Relaxed crystal structures

Sr2MnAlO5 (Pmc21), relaxed in r2SCAN:
{"group": "Pmc2_1", "cell": {"a": 8.051, "b": 5.494, "c": 5.322}, "sites": [["Sr", "4c", 0.2283, 0.2657, 0.5], ["Mn", "2a", 0, 0.2492, 0.0029], ["Al", "2b", 0.5, 0.1734, 0.9629], ["O", "2a", 0, 0.5046, 0.2492], ["O", "2a", 0, 0.0017, 0.2549], ["O", "4c", 0.3011, 0.2944, 0.0179], ["O", "2b", 0.5, 0.1037, 0.6359]]}

Sr2CoMnO5 (Ima2), relaxed in r2SCAN:
{"group": "Ima2", "cell": {"a": 16.207, "b": 5.432, "c": 5.367}, "sites": [["Sr", "8c", 0.113, 0.0075, 0.5], ["Mn", "4a", 0, 0, 0.0019], ["Co", "4b", 0.25, 0.9407, 0.9654], ["O", "8c", 0.9957, 0.2514, 0.251], ["O", "8c", 0.1425, 0.0316, 0.012], ["O", "4b", 0.25, 0.8772, 0.6172]]}

SrMn2O4 (P21/m), relaxed in r2SCAN:
{"group": "P2_1/m", "cell": {"a": 5.733, "b": 5.602, "c": 5.89, "beta": 102.02}, "sites": [["Sr", "2e", 0.7193, 0.25, 0.5026], ["Mn", "2a", 0, 0, 0], ["Mn", "2e", 0.4687, 0.25, 0.979], ["O", "4f", 0.4306, 0.0014, 0.1973], ["O", "2e", 0.9251, 0.25, 0.1859], ["O", "2e", 0.0888, 0.25, 0.8131]]}

SrNiMnO4 (P21/m), relaxed in r2SCAN:
{"group": "P2_1/m", "cell": {"a": 5.137, "b": 5.824, "c": 5.956, "beta": 106.02}, "sites": [["Sr", "2e", 0.6877, 0.25, 0.4908], ["Mn", "2a", 0, 0, 0], ["Ni", "2e", 0.4919, 0.25, 0.9823], ["O", "4f", 0.3685, 0.0035, 0.1879], ["O", "2e", 0.903, 0.25, 0.1708], ["O", "2e", 0.0915, 0.25, 0.821]]}

SrMnCrO4 (P21/m), relaxed in r2SCAN:
{"group": "P2_1/m", "cell": {"a": 5.316, "b": 5.768, "c": 5.997, "beta": 103.84}, "sites": [["Sr", "2e", 0.7058, 0.25, 0.5063], ["Mn", "2a", 0, 0, 0], ["Cr", "2e", 0.4901, 0.25, 0.9874], ["O", "4f", 0.4189, 0.0034, 0.2019], ["O", "2e", 0.8725, 0.25, 0.1557], ["O", "2e", 0.1118, 0.25, 0.8277]]}
